Relaxed structures from a DFT study of N on O's site in amorphous In-Ga-Zn oxide (In:Ga:Zn = 1:1:4)

They can include metastable forms and reference structures, such as a clean host or a free molecule. Learned potentials proposed many of the starting structures, and made any amorphous part.

A periodic cell (Ga12In12NO83Zn48, charge +1), relaxed in r2SCAN:
156
Lattice="12.551 0 0 0 12.551 0 0 0 12.551" pbc="T T T"
O 6.979 9.329 0.039
O 0.61 8.761 0.172
O 0.653 4.515 0.386
In 0.174 6.634 0.536
In 6.973 5.931 0.588
O 10.459 6.197 0.591
O 8.705 11.981 0.56
O 10.309 2.855 0.731
Zn 1.865 10.143 0.693
O 5.612 11.985 0.669
O 0.129 11.393 0.793
Zn 3.747 12.536 0.813
Zn 2.057 3.231 0.884
Zn 3.921 5.721 0.87
O 5.559 2.434 0.986
Zn 9.379 1.241 1.238
O 2.714 1.534 1.522
O 10.044 9.711 1.488
Zn 1.084 0.375 1.573
Zn 9.957 4.577 1.593
O 7.97 4.435 1.679
Zn 12.012 9.71 1.72
O 8.007 7.286 1.823
Zn 9.906 7.785 1.769
O 5.36 6.398 1.895
O 3.159 4.351 1.994
O 2.737 11.241 1.977
Ga 6.948 2.981 2.124
Zn 6.892 8.881 2.058
Ga 9.136 11.122 2.198
O 12.052 7.655 2.281
Zn 6.459 12.398 2.406
O 7.796 1.367 2.452
In 4.178 2.486 2.732
O 10.04 0.021 2.89
O 7.486 10.697 2.971
O 4.902 0.526 3.305
Zn 8.412 6.115 3.43
O 0.821 0.488 3.525
O 10.227 5.09 3.526
O 5.86 3.42 3.564
Zn 2.386 4.973 3.573
O 5.758 8.455 3.613
Ga 5.46 6.596 3.714
O 12.533 10.392 3.728
O 9.616 7.675 3.891
In 1.981 11.073 3.868
Zn 11.648 12.286 3.897
In 11.577 6.734 4.047
Zn 8.886 0.876 4.31
O 2.914 3.098 4.395
Zn 4.437 9.362 4.509
O 0.997 5.904 4.55
O 6.943 5.979 4.612
O 3.855 6.059 4.6
O 2.598 9.181 4.691
Zn 1.841 1.559 4.772
Zn 9.822 3.819 4.961
Zn 7.132 10.594 4.971
Ga 4.724 0.12 5.063
O 8.465 2.507 5.191
Zn 6.543 2.764 5.232
O 10.211 10.263 5.193
O 11.719 3.242 5.34
Ga 9.255 8.704 5.313
O 2.89 12.382 5.288
Zn 2.507 7.354 5.354
Ga 12.014 9.839 5.432
O 5.24 10.901 5.393
O 10.858 0.425 5.578
Zn 3.925 4.268 5.641
O 8.113 12.132 5.621
N 11.773 7.958 5.894
O 5.636 1.275 6.109
In 0.455 4.605 6.125
O 7.666 9.034 6.12
Ga 11.813 1.709 6.394
Zn 7.182 5.341 6.397
Zn 9.774 11.631 6.526
O 1.081 1.376 6.63
O 5.629 4.081 6.576
O 10.402 7.895 6.589
O 9.085 4.655 6.67
O 0.37 10.85 6.711
O 2.296 4.12 6.891
Zn 7.201 0.561 7.034
Zn 1.877 12.073 6.994
O 2.2 7.227 7.276
Zn 4.702 10.656 7.316
Zn 10.064 6.095 7.382
O 5.019 8.747 7.439
Zn 0.341 7.653 7.502
O 12.012 5.696 7.598
Ga 6.778 8.25 7.578
Zn 9.299 3.058 7.856
O 7.249 6.527 7.933
O 11.159 2.34 7.996
Zn 2.099 2.453 7.997
O 6.124 11.831 8.096
Ga 4.917 3.832 8.28
Zn 2.314 5.542 8.287
O 10.16 10.972 8.327
O 3.296 11.685 8.287
O 8.357 1.351 8.403
O 3.94 2.296 8.491
Zn 12.2 10.785 8.522
Zn 3.765 7.832 8.598
O 4.179 5.517 8.704
O 11.977 8.785 8.785
Zn 4.726 0.572 8.942
In 9.839 8.91 9.033
O 7.566 9.115 9.105
O 9.916 6.67 9.289
Zn 9.416 12.509 9.443
O 1.135 1.665 9.512
Zn 8.114 5.669 9.509
Ga 6.736 10.801 9.477
Ga 11.868 1.93 9.644
O 8.871 3.908 9.621
O 1.232 4.775 9.614
O 6.066 3.906 9.735
In 11.778 5.324 9.691
Zn 7.397 2.406 9.806
O 2.421 8.691 9.823
In 2.975 10.791 10.249
O 0.641 10.925 10.239
Zn 5.305 5.756 10.286
O 10.999 0.511 10.422
O 5.04 7.64 10.396
O 5.181 10.637 10.386
O 5.744 1.245 10.511
O 8.038 11.562 10.527
In 0.406 8.772 10.64
O 11.404 3.454 10.654
Zn 6.817 8.227 10.939
Ga 2.038 1.514 11.118
O 12.117 6.846 11.058
O 9.913 9.011 11.106
Zn 9.547 3.137 11.333
Zn 1.988 4.887 11.312
O 7.846 6.56 11.285
O 3.025 0.022 11.435
Zn 9.893 7.082 11.483
Zn 3.392 7.938 11.451
In 5.111 2.982 11.578
O 2.964 3.099 11.553
Zn 12.256 12.103 11.596
O 8.033 2.081 11.728
In 7.032 0.292 11.944
O 5.294 5.041 12.099
Zn 8.823 10.237 12.084
O 3.421 9.736 12.186
O 0.572 1.409 12.309
O 2.496 6.467 12.326
Zn 5.279 10.252 12.319
Zn 12.056 3.02 12.523

A periodic cell (Ga12In12NO83Zn48, charge +1), relaxed in HSE06:
156
Lattice="12.551 0 0 0 12.551 0 0 0 12.551" pbc="T T T"
O 6.956 9.319 0.037
O 0.604 8.761 0.164
O 0.651 4.53 0.392
In 0.164 6.643 0.534
In 6.966 5.923 0.596
O 10.458 6.208 0.595
O 8.691 11.977 0.562
O 10.31 2.873 0.729
Zn 1.863 10.152 0.678
O 5.611 11.99 0.653
O 0.139 11.395 0.787
Zn 3.742 12.534 0.809
Zn 2.057 3.229 0.88
Zn 3.92 5.71 0.88
O 5.55 2.437 0.977
Zn 9.359 1.254 1.217
O 2.719 1.533 1.522
O 10.036 9.719 1.499
Zn 1.084 0.38 1.574
O 7.96 4.413 1.635
Zn 9.943 4.59 1.606
Zn 12.002 9.711 1.702
O 8.003 7.275 1.825
Zn 9.902 7.792 1.775
O 5.365 6.385 1.897
O 3.151 4.341 1.997
O 2.738 11.233 1.979
Ga 6.939 2.976 2.111
Zn 6.888 8.872 2.062
Ga 9.131 11.134 2.195
O 12.065 7.647 2.277
O 7.787 1.367 2.433
Zn 6.455 12.4 2.392
In 4.176 2.486 2.724
O 10.037 0.023 2.891
O 7.489 10.701 2.973
O 4.902 0.533 3.299
O 0.818 0.483 3.521
O 5.855 3.412 3.547
O 10.22 5.11 3.539
Zn 8.412 6.148 3.453
Zn 2.386 4.958 3.582
O 5.736 8.443 3.599
Ga 5.454 6.59 3.712
O 12.538 10.391 3.739
O 9.627 7.695 3.886
In 1.974 11.067 3.853
Zn 11.645 12.282 3.903
In 11.58 6.744 4.034
Zn 8.89 0.874 4.311
O 2.923 3.086 4.392
O 0.979 5.892 4.544
Zn 4.444 9.381 4.501
O 6.934 5.981 4.615
O 3.85 6.053 4.598
O 2.604 9.184 4.671
Zn 1.845 1.547 4.768
Ga 4.723 0.117 5.05
Zn 9.832 3.826 4.977
Zn 7.145 10.605 4.978
O 8.466 2.518 5.152
Zn 6.543 2.757 5.212
O 10.23 10.258 5.215
Zn 2.509 7.358 5.348
Ga 9.274 8.708 5.318
O 2.892 12.362 5.271
O 11.731 3.25 5.36
Ga 12.027 9.823 5.434
O 5.248 10.908 5.392
O 10.881 0.424 5.591
Zn 3.925 4.263 5.643
O 8.132 12.133 5.635
N 11.763 7.942 5.883
O 5.647 1.264 6.087
In 0.45 4.624 6.126
O 7.678 9.028 6.109
Ga 11.825 1.714 6.4
Zn 7.181 5.339 6.403
Zn 9.795 11.632 6.533
O 1.088 1.361 6.628
O 5.63 4.071 6.579
O 10.425 7.873 6.559
O 9.089 4.651 6.687
O 0.379 10.818 6.724
O 2.277 4.115 6.883
Zn 7.201 0.56 7.036
Zn 1.882 12.05 6.976
O 2.198 7.229 7.271
Zn 4.713 10.664 7.32
Zn 10.071 6.095 7.396
O 5.037 8.755 7.448
Zn 0.336 7.654 7.498
O 12.016 5.689 7.61
Ga 6.791 8.256 7.572
Zn 9.309 3.06 7.887
O 7.261 6.538 7.928
O 11.163 2.329 7.999
Zn 2.108 2.439 7.986
O 6.127 11.836 8.105
Ga 4.924 3.822 8.282
Zn 2.327 5.536 8.271
O 10.156 10.962 8.344
O 3.293 11.675 8.29
O 8.353 1.353 8.412
O 3.949 2.287 8.473
Zn 12.192 10.763 8.526
Zn 3.773 7.839 8.597
O 4.185 5.501 8.697
O 11.963 8.769 8.802
Zn 4.724 0.566 8.961
In 9.838 8.918 9.069
O 7.572 9.122 9.098
O 9.921 6.679 9.299
O 1.136 1.692 9.521
Zn 8.122 5.677 9.51
Ga 6.736 10.799 9.476
Zn 9.417 12.513 9.461
Ga 11.872 1.943 9.647
O 8.856 3.908 9.64
O 1.245 4.825 9.627
O 6.053 3.892 9.745
In 11.802 5.343 9.698
Zn 7.398 2.405 9.825
O 2.418 8.698 9.82
In 2.97 10.791 10.244
O 0.644 10.909 10.239
Zn 5.284 5.746 10.293
O 11.014 0.52 10.42
O 5.028 7.632 10.392
O 5.176 10.636 10.37
O 5.738 1.252 10.532
O 8.025 11.561 10.531
O 11.406 3.475 10.639
In 0.422 8.765 10.638
Zn 6.805 8.215 10.936
Ga 2.036 1.522 11.121
O 12.12 6.854 11.063
O 9.88 9.004 11.122
Zn 9.545 3.157 11.345
Zn 1.985 4.899 11.329
O 7.825 6.551 11.293
O 3.007 0.021 11.424
Zn 9.876 7.077 11.488
Zn 3.387 7.946 11.45
In 5.099 2.985 11.583
O 2.965 3.102 11.554
Zn 12.273 12.104 11.587
O 8.067 2.038 11.725
In 7.027 0.289 11.938
O 5.293 5.035 12.103
Zn 8.79 10.232 12.096
O 3.412 9.75 12.168
O 0.577 1.433 12.316
O 2.504 6.478 12.339
Zn 5.272 10.264 12.303
Zn 12.051 3.042 12.512

A periodic cell (Ga12In12NO83Zn48, net moment 1 μB), relaxed in r2SCAN:
156
Lattice="12.551 0 0 0 12.551 0 0 0 12.551" pbc="T T T"
O 6.969 9.261 0.06
O 0.592 8.777 0.165
O 0.673 4.515 0.361
O 10.485 6.159 0.477
In 0.182 6.636 0.487
O 8.684 11.907 0.538
In 6.982 5.934 0.624
O 10.325 2.854 0.733
Zn 1.853 10.157 0.686
O 5.599 11.934 0.682
Zn 2.087 3.253 0.848
O 0.134 11.411 0.792
Zn 3.755 12.544 0.8
O 5.557 2.381 0.941
Zn 3.946 5.729 0.852
Zn 9.293 1.236 1.084
O 2.732 1.55 1.495
O 7.979 4.351 1.522
O 10.04 9.677 1.487
Zn 1.091 0.405 1.561
Zn 9.94 4.581 1.588
Zn 9.952 7.736 1.687
Zn 12.005 9.737 1.712
O 5.379 6.403 1.907
O 8.082 7.258 1.906
O 3.205 4.344 1.968
O 2.737 11.263 1.959
Ga 6.957 2.943 2.063
Zn 6.921 8.858 2.083
O 11.968 7.638 2.217
Ga 9.14 11.107 2.181
O 7.794 1.329 2.412
Zn 6.46 12.369 2.406
In 4.197 2.479 2.712
O 10.039 -0.001 2.869
O 7.489 10.681 2.956
O 4.906 0.52 3.293
O 0.848 0.566 3.512
O 5.895 3.411 3.51
Zn 2.428 4.955 3.544
O 10.213 5.11 3.502
Zn 8.462 6.226 3.59
O 5.749 8.446 3.606
Ga 5.453 6.595 3.735
O 12.541 10.498 3.669
Zn 11.668 12.36 3.848
In 2.006 11.132 3.855
In 11.61 6.755 4.032
O 9.675 7.643 4.188
Zn 8.889 0.878 4.264
O 2.969 3.106 4.382
O 1.009 5.837 4.469
Zn 4.444 9.358 4.52
O 6.921 5.949 4.645
O 3.834 6.094 4.603
O 2.597 9.214 4.66
Zn 1.859 1.609 4.793
Zn 7.147 10.572 4.948
Zn 9.806 3.848 4.97
Ga 4.736 0.134 5.057
O 8.465 2.512 5.137
Zn 6.546 2.786 5.205
Zn 2.392 7.389 5.343
O 2.9 12.426 5.292
O 11.693 3.271 5.355
Ga 12.151 9.888 5.395
O 10.322 10.166 5.388
O 5.24 10.916 5.375
O 10.878 0.455 5.545
Zn 3.912 4.313 5.65
N 12.331 8.03 5.615
Ga 9.306 8.658 5.635
O 8.16 12.107 5.587
O 5.673 1.279 6.091
In 0.44 4.642 6.104
O 7.558 9.036 6.074
Ga 11.82 1.73 6.391
Zn 7.167 5.342 6.45
Zn 9.833 11.663 6.524
O 1.093 1.45 6.639
O 5.613 4.075 6.575
O 9.059 4.617 6.722
O 0.412 10.941 6.714
O 2.286 4.151 6.855
Zn 7.225 0.52 6.997
Zn 1.901 12.157 7.021
O 9.78 7.925 7.226
O 2.178 7.24 7.29
Zn 4.707 10.646 7.295
O 5.021 8.743 7.433
Zn 9.986 6.076 7.504
Zn 0.24 7.671 7.467
O 11.984 5.743 7.559
Ga 6.793 8.226 7.577
Zn 9.283 3.011 7.874
O 11.148 2.308 8.008
O 7.143 6.477 8.026
Zn 2.047 2.567 8.075
O 6.116 11.831 8.084
Ga 4.903 3.833 8.283
Zn 2.289 5.568 8.264
O 3.322 11.7 8.284
O 8.346 1.304 8.389
O 10.193 11.048 8.352
O 3.913 2.305 8.486
Zn 12.221 10.803 8.511
Zn 3.753 7.839 8.569
O 4.145 5.497 8.728
O 11.983 8.81 8.793
Zn 4.723 0.588 8.907
In 9.818 8.975 9.003
O 7.51 9.111 9.123
O 1.123 1.585 9.505
O 1.261 4.576 9.512
Zn 8.072 5.549 9.545
O 9.986 6.344 9.527
Ga 6.711 10.791 9.461
Zn 9.408 12.513 9.469
Ga 11.863 1.894 9.655
O 8.793 3.768 9.665
O 6.054 3.896 9.739
In 11.829 5.264 9.68
Zn 7.381 2.334 9.83
O 2.459 8.735 9.804
In 2.995 10.809 10.249
O 0.663 10.937 10.242
Zn 5.304 5.763 10.287
O 5.018 7.645 10.38
O 5.188 10.679 10.431
O 10.98 0.507 10.47
O 5.757 1.248 10.496
O 8.028 11.523 10.516
In 0.457 8.769 10.611
O 11.416 3.414 10.658
Zn 6.797 8.218 10.905
O 12.473 6.762 10.962
Ga 2.035 1.508 11.111
O 9.859 8.93 11.072
Zn 1.952 4.921 11.238
O 7.76 6.528 11.29
O 3.047 0.035 11.431
Zn 9.556 3.107 11.354
Zn 9.782 6.987 11.418
Zn 3.388 7.938 11.434
O 2.952 3.105 11.517
In 5.085 2.99 11.56
Zn 12.261 12.098 11.595
O 8.125 1.924 11.793
In 6.984 0.216 11.925
O 5.303 5.036 12.102
Zn 8.808 10.184 12.068
O 3.411 9.725 12.197
O 0.582 1.409 12.31
O 2.531 6.447 12.3
Zn 5.273 10.192 12.348
Zn 12.067 3.02 12.531

A periodic cell (Ga12In12NO83Zn48, net moment 1 μB), relaxed in HSE06:
156
Lattice="12.551 0 0 0 12.551 0 0 0 12.551" pbc="T T T"
O 6.95 9.253 0.052
O 0.584 8.778 0.163
O 0.67 4.528 0.37
O 10.48 6.169 0.473
In 0.17 6.641 0.483
O 8.675 11.901 0.535
In 6.981 5.929 0.629
O 10.325 2.867 0.727
Zn 1.852 10.165 0.674
O 5.602 11.944 0.665
Zn 2.088 3.253 0.846
O 0.142 11.413 0.788
Zn 3.753 12.544 0.795
O 5.553 2.392 0.936
Zn 3.948 5.718 0.862
Zn 9.281 1.245 1.065
O 2.741 1.552 1.495
O 7.97 4.342 1.496
O 10.032 9.678 1.494
Zn 1.097 0.409 1.559
Zn 9.931 4.589 1.594
Zn 9.95 7.736 1.678
Zn 11.993 9.74 1.693
O 5.388 6.389 1.909
O 8.082 7.252 1.91
O 3.195 4.339 1.973
O 2.738 11.259 1.961
Ga 6.953 2.942 2.056
Zn 6.922 8.853 2.083
O 11.968 7.627 2.212
Ga 9.134 11.113 2.174
O 7.79 1.332 2.397
Zn 6.458 12.373 2.39
In 4.198 2.483 2.705
O 10.034 12.544 2.869
O 7.49 10.684 2.953
O 4.909 0.529 3.284
O 0.847 0.561 3.504
O 5.891 3.404 3.498
O 10.212 5.12 3.507
Zn 2.425 4.945 3.557
Zn 8.461 6.245 3.606
O 5.729 8.438 3.586
Ga 5.453 6.591 3.732
O 12.543 10.497 3.682
In 1.997 11.127 3.841
Zn 11.666 12.36 3.848
In 11.61 6.759 4.021
O 9.685 7.634 4.224
Zn 8.886 0.88 4.256
O 2.977 3.096 4.379
O 0.989 5.828 4.465
Zn 4.449 9.38 4.501
O 6.914 5.955 4.65
O 3.834 6.088 4.601
O 2.602 9.219 4.643
Zn 1.863 1.598 4.784
Ga 4.737 0.132 5.04
Zn 9.818 3.853 4.982
Zn 7.161 10.577 4.953
O 8.469 2.522 5.107
Zn 6.55 2.781 5.191
Zn 2.422 7.396 5.349
O 2.904 12.408 5.271
O 11.708 3.28 5.377
Ga 12.156 9.883 5.399
O 10.332 10.151 5.418
O 5.248 10.922 5.37
O 10.904 0.456 5.551
N 12.319 8.019 5.612
O 8.171 12.112 5.592
Zn 3.914 4.304 5.653
Ga 9.315 8.651 5.662
O 5.678 1.271 6.068
In 0.437 4.664 6.107
O 7.563 9.032 6.072
Ga 11.834 1.734 6.395
Zn 7.167 5.342 6.457
Zn 9.848 11.67 6.518
O 1.102 1.432 6.632
O 5.614 4.066 6.582
O 9.064 4.617 6.733
O 0.423 10.915 6.724
O 2.269 4.144 6.848
Zn 7.22 0.517 6.994
Zn 1.91 12.133 6.998
O 2.18 7.239 7.29
O 9.754 7.928 7.265
Zn 4.717 10.651 7.293
O 5.032 8.75 7.442
Zn 9.997 6.077 7.524
Zn 0.244 7.671 7.477
O 11.993 5.743 7.569
Ga 6.8 8.229 7.578
Zn 9.294 3.012 7.895
O 11.153 2.292 8.009
O 7.145 6.483 8.03
Zn 2.064 2.54 8.052
O 6.115 11.837 8.089
Ga 4.91 3.825 8.288
Zn 2.301 5.556 8.255
O 3.318 11.69 8.287
O 8.34 1.304 8.39
O 10.194 11.056 8.359
O 3.925 2.296 8.472
Zn 12.222 10.79 8.516
Zn 3.758 7.85 8.572
O 4.149 5.481 8.726
O 11.975 8.805 8.811
Zn 4.717 0.578 8.928
In 9.815 9.01 9.005
O 7.503 9.123 9.12
O 1.128 1.61 9.511
O 1.265 4.617 9.532
O 9.995 6.293 9.543
Ga 6.704 10.794 9.461
Zn 9.41 12.521 9.479
Zn 8.074 5.542 9.551
Ga 11.869 1.903 9.657
O 8.776 3.755 9.676
In 11.847 5.273 9.691
Zn 7.376 2.326 9.836
O 6.043 3.885 9.75
O 2.452 8.742 9.807
In 2.988 10.809 10.246
O 0.669 10.926 10.245
Zn 5.284 5.758 10.295
O 5.007 7.641 10.379
O 5.177 10.687 10.416
O 10.994 0.514 10.467
O 5.752 1.255 10.516
O 8.014 11.528 10.514
O 11.417 3.422 10.647
In 0.465 8.767 10.613
Zn 6.792 8.206 10.894
O 12.461 6.777 10.971
Ga 2.037 1.519 11.113
O 9.822 8.926 11.057
Zn 1.953 4.93 11.258
O 7.745 6.519 11.297
O 3.031 0.035 11.421
Zn 9.555 3.117 11.357
Zn 9.775 6.984 11.404
Zn 3.383 7.947 11.436
O 2.959 3.107 11.52
In 5.082 2.996 11.567
Zn 12.279 12.103 11.588
O 8.146 1.895 11.789
In 6.985 0.218 11.92
O 5.303 5.033 12.106
Zn 8.776 10.178 12.067
O 3.405 9.738 12.184
O 0.592 1.429 12.315
O 2.537 6.458 12.313
Zn 5.269 10.207 12.33
Zn 12.062 3.036 12.52

A periodic cell (Ga12In12NO83Zn48, charge -1), relaxed in r2SCAN:
156
Lattice="12.551 0 0 0 12.551 0 0 0 12.551" pbc="T T T"
O 6.981 9.257 0.06
O 0.607 8.768 0.15
O 0.689 4.518 0.339
O 10.491 6.134 0.464
In 0.174 6.63 0.48
O 8.699 11.909 0.542
In 6.979 5.935 0.62
O 10.334 2.849 0.746
Zn 1.847 10.164 0.688
O 5.61 11.934 0.696
Zn 3.772 0.022 0.798
Zn 2.103 3.273 0.847
Zn 3.955 5.733 0.828
O 0.119 11.405 0.801
O 5.555 2.353 0.922
Zn 9.318 1.227 1.091
O 7.975 4.311 1.418
O 2.737 1.569 1.498
O 10.033 9.672 1.485
Zn 1.095 0.408 1.567
Zn 9.925 4.575 1.614
Zn 9.957 7.718 1.695
Zn 12.009 9.729 1.736
O 5.374 6.421 1.895
O 8.091 7.242 1.908
O 2.708 11.322 1.932
Ga 6.967 2.924 2.025
O 3.248 4.346 1.951
Zn 6.947 8.854 2.073
O 11.941 7.65 2.193
Ga 9.153 11.109 2.184
O 7.814 1.325 2.406
Zn 6.474 12.376 2.419
In 4.207 2.495 2.719
O 10.057 12.54 2.888
O 7.502 10.684 2.96
O 4.924 0.535 3.305
O 0.849 0.593 3.53
O 5.931 3.418 3.479
Zn 2.414 4.978 3.507
O 10.118 5.111 3.508
Zn 8.434 6.252 3.633
O 5.779 8.449 3.585
Ga 5.388 6.611 3.732
O 0.02 10.496 3.664
In 2.023 11.22 3.855
Zn 11.687 12.312 3.882
In 11.646 6.78 4.046
O 0.722 5.417 4.164
O 9.689 7.642 4.202
Zn 8.933 0.87 4.299
O 3.007 3.118 4.387
Zn 4.526 9.419 4.484
O 3.736 6.162 4.569
O 6.864 5.975 4.654
O 2.709 9.414 4.686
Zn 1.862 1.659 4.818
Zn 9.755 3.847 4.966
Zn 7.187 10.574 4.956
Ga 4.757 0.173 5.076
O 8.441 2.484 5.169
Zn 6.528 2.812 5.198
O 2.925 12.5 5.314
O 11.586 3.228 5.421
Zn 2.142 7.698 5.413
Ga 12.258 9.754 5.38
O 10.426 10.099 5.434
O 5.297 10.966 5.391
N 0.142 7.945 5.484
O 10.883 0.424 5.555
Zn 3.853 4.419 5.647
O 8.214 12.08 5.612
Ga 9.345 8.643 5.66
In 0.387 4.621 6.026
O 5.709 1.299 6.116
O 7.587 9.035 6.076
Ga 11.797 1.702 6.427
Zn 7.122 5.355 6.458
Zn 9.893 11.604 6.529
O 5.562 4.099 6.554
O 1.077 1.465 6.657
O 9.003 4.608 6.738
O 0.449 10.916 6.698
O 2.231 4.182 6.827
Zn 7.258 0.509 6.993
Zn 1.907 12.169 7.018
O 9.742 7.894 7.264
Zn 4.716 10.663 7.286
O 2.202 7.299 7.378
Zn 0.158 7.644 7.407
O 11.96 5.707 7.538
Zn 9.971 6.044 7.513
O 5.05 8.772 7.456
Ga 6.813 8.237 7.582
Zn 9.273 3.002 7.879
O 11.112 2.248 8.049
O 7.114 6.48 8.044
Zn 2 2.627 8.105
O 6.127 11.841 8.095
Zn 2.258 5.596 8.237
Ga 4.878 3.809 8.268
O 3.329 11.701 8.289
O 8.347 1.294 8.408
O 10.214 11.037 8.376
O 3.875 2.292 8.47
Zn 12.254 10.774 8.484
Zn 3.74 7.88 8.561
O 4.104 5.44 8.751
O 11.982 8.788 8.785
Zn 4.718 0.597 8.894
In 9.828 8.972 9.019
O 7.522 9.118 9.133
O 1.107 1.572 9.519
O 1.262 4.53 9.479
Zn 8.065 5.543 9.545
O 9.993 6.323 9.54
Ga 6.712 10.796 9.47
Zn 9.415 12.507 9.476
Ga 11.848 1.874 9.691
O 8.792 3.768 9.678
O 6.05 3.872 9.713
In 11.834 5.243 9.666
Zn 7.382 2.327 9.834
O 2.477 8.773 9.838
O 0.656 10.932 10.24
Zn 5.288 5.754 10.262
In 3.005 10.822 10.263
O 5.017 7.639 10.368
O 5.196 10.673 10.449
O 10.96 0.499 10.518
O 5.75 1.236 10.496
O 8.033 11.516 10.528
In 0.472 8.755 10.596
O 11.413 3.409 10.674
O 12.522 6.733 10.94
Zn 6.789 8.219 10.898
Ga 2.028 1.508 11.118
O 9.87 8.915 11.086
Zn 1.951 4.926 11.204
O 7.756 6.534 11.286
O 3.051 0.043 11.436
Zn 9.549 3.123 11.377
Zn 9.77 6.97 11.423
Zn 3.401 7.948 11.442
In 5.083 2.987 11.547
O 2.952 3.104 11.506
Zn 12.253 12.074 11.603
O 8.127 1.918 11.785
In 6.988 0.217 11.931
O 5.313 5.031 12.082
Zn 8.823 10.177 12.08
O 3.427 9.723 12.232
O 0.581 1.402 12.321
O 2.545 6.44 12.273
Zn 5.283 10.192 12.368
Zn 12.074 3.023 12.547

A periodic cell (Ga12In12NO83Zn48, charge -1), relaxed in HSE06:
156
Lattice="12.551 0 0 0 12.551 0 0 0 12.551" pbc="T T T"
O 6.957 9.245 0.056
O 0.596 8.771 0.15
O 0.683 4.532 0.345
O 10.488 6.146 0.461
In 0.161 6.637 0.478
O 8.686 11.899 0.539
In 6.983 5.927 0.622
O 10.335 2.859 0.737
Zn 1.843 10.174 0.674
O 5.611 11.943 0.677
Zn 3.769 0.025 0.791
Zn 2.103 3.276 0.844
Zn 3.961 5.722 0.842
O 0.121 11.409 0.797
O 5.55 2.365 0.916
Zn 9.301 1.234 1.069
O 7.969 4.303 1.401
O 2.744 1.574 1.494
O 10.024 9.672 1.494
Zn 1.102 0.412 1.561
Zn 9.92 4.58 1.617
Zn 9.96 7.717 1.693
Zn 11.996 9.734 1.723
O 5.393 6.409 1.892
O 8.096 7.235 1.911
O 2.703 11.325 1.931
Ga 6.961 2.924 2.018
O 3.233 4.343 1.957
Zn 6.943 8.839 2.078
O 11.947 7.641 2.193
Ga 9.143 11.113 2.179
O 7.806 1.326 2.388
Zn 6.471 12.378 2.403
In 4.205 2.5 2.712
O 10.048 12.534 2.886
O 7.499 10.684 2.959
O 4.922 0.54 3.291
O 0.848 0.588 3.519
O 5.925 3.409 3.465
Zn 2.426 4.98 3.529
O 10.132 5.116 3.507
Zn 8.449 6.258 3.639
O 5.764 8.427 3.578
Ga 5.407 6.587 3.729
O 0.015 10.499 3.674
In 2.01 11.215 3.837
Zn 11.683 12.32 3.874
In 11.658 6.791 4.044
O 0.729 5.439 4.19
O 9.706 7.628 4.237
Zn 8.931 0.868 4.294
O 3.014 3.103 4.385
Zn 4.532 9.417 4.481
O 3.777 6.116 4.561
O 6.881 5.966 4.655
O 2.71 9.418 4.656
Zn 1.866 1.644 4.807
Zn 9.777 3.851 4.974
Zn 7.197 10.575 4.962
Ga 4.755 0.164 5.054
O 8.45 2.497 5.132
Zn 6.536 2.802 5.18
O 2.926 12.477 5.292
O 11.612 3.235 5.435
Ga 12.243 9.764 5.385
O 5.299 10.963 5.383
Zn 2.101 7.763 5.451
N 0.108 7.956 5.499
O 10.416 10.093 5.452
O 10.901 0.427 5.557
Zn 3.873 4.398 5.647
O 8.216 12.085 5.617
Ga 9.354 8.633 5.684
In 0.392 4.635 6.034
O 5.711 1.285 6.084
O 7.593 9.027 6.077
Ga 11.81 1.704 6.426
Zn 7.13 5.35 6.464
Zn 9.898 11.614 6.523
O 1.085 1.447 6.648
O 5.58 4.08 6.566
O 9.018 4.607 6.748
O 0.448 10.901 6.71
O 2.225 4.172 6.824
Zn 7.247 0.509 6.991
Zn 1.914 12.146 6.997
O 9.73 7.901 7.299
Zn 4.726 10.67 7.284
O 2.195 7.306 7.39
Zn 0.139 7.644 7.423
O 11.971 5.704 7.547
Zn 9.981 6.047 7.532
O 5.056 8.779 7.462
Ga 6.816 8.237 7.584
Zn 9.283 3.002 7.898
O 11.118 2.232 8.045
O 7.123 6.484 8.045
Zn 2.025 2.594 8.075
O 6.123 11.846 8.101
Zn 2.276 5.585 8.225
Ga 4.891 3.801 8.273
O 3.324 11.691 8.291
O 8.339 1.294 8.406
O 10.209 11.048 8.38
O 3.893 2.283 8.46
Zn 12.248 10.767 8.493
Zn 3.74 7.896 8.564
O 4.115 5.426 8.741
O 11.968 8.791 8.81
Zn 4.712 0.584 8.92
In 9.819 9.01 9.021
O 7.512 9.128 9.13
O 1.113 1.599 9.521
O 1.267 4.578 9.501
Ga 6.703 10.798 9.469
Zn 9.413 12.516 9.486
Zn 8.067 5.535 9.552
O 10.002 6.271 9.554
Ga 11.855 1.883 9.687
O 8.776 3.753 9.687
O 6.041 3.862 9.727
In 11.854 5.254 9.679
Zn 7.377 2.318 9.84
O 2.469 8.783 9.844
O 0.661 10.925 10.244
Zn 5.264 5.75 10.27
In 2.997 10.823 10.26
O 5.005 7.636 10.367
O 5.183 10.68 10.434
O 10.974 0.508 10.509
O 5.748 1.242 10.517
O 8.018 11.521 10.526
In 0.478 8.757 10.601
O 11.416 3.416 10.659
Zn 6.783 8.206 10.889
O 12.505 6.753 10.953
Ga 2.03 1.522 11.117
O 9.828 8.912 11.07
Zn 1.953 4.938 11.226
O 7.745 6.524 11.291
O 3.038 0.045 11.422
Zn 9.55 3.127 11.376
Zn 9.767 6.968 11.408
Zn 3.396 7.959 11.446
O 2.958 3.108 11.508
In 5.079 2.994 11.553
Zn 12.266 12.082 11.596
O 8.15 1.887 11.785
In 6.988 0.216 11.926
O 5.314 5.029 12.085
Zn 8.789 10.167 12.083
O 3.42 9.738 12.221
O 0.59 1.423 12.322
O 2.553 6.453 12.291
Zn 5.278 10.206 12.351
Zn 12.07 3.038 12.532
